Relaxed crystal structures

Nb3Al (Pm-3n), relaxed in LDA:
{"group": "Pm-3n", "cell": {"a": 5.106}, "sites": [["Nb", "6c", 0.25, 0, 0.5], ["Al", "2a", 0, 0, 0]]}

Ca3Al (Pnma), relaxed in r2SCAN:
{"group": "Pnma", "cell": {"a": 8.908, "b": 9.804, "c": 6.407}, "sites": [["Ca", "4c", 0.0296, 0.25, 0.0996], ["Ca", "8d", 0.1691, 0.0622, 0.6274], ["Al", "4c", 0.3713, 0.25, 0.9398]]}
